Relaxed crystal structures

Dy5Ni2Sb (I4/mcm), relaxed in r2SCAN:
{"group": "I4/mcm", "cell": {"a": 7.632, "c": 13.153}, "sites": [["Dy", "4c", 0, 0, 0], ["Dy", "16l", 0.1564, 0.6564, 0.1361], ["Ni", "8h", 0.3695, 0.8695, 0], ["Sb", "4a", 0, 0, 0.25]]}

Y5Ni2As (I4/mcm), relaxed in r2SCAN:
{"group": "I4/mcm", "cell": {"a": 7.55, "c": 12.937}, "sites": [["Y", "4c", 0, 0, 0], ["Y", "16l", 0.1589, 0.6589, 0.141], ["Ni", "8h", 0.3703, 0.8703, 0], ["As", "4a", 0, 0, 0.25]]}
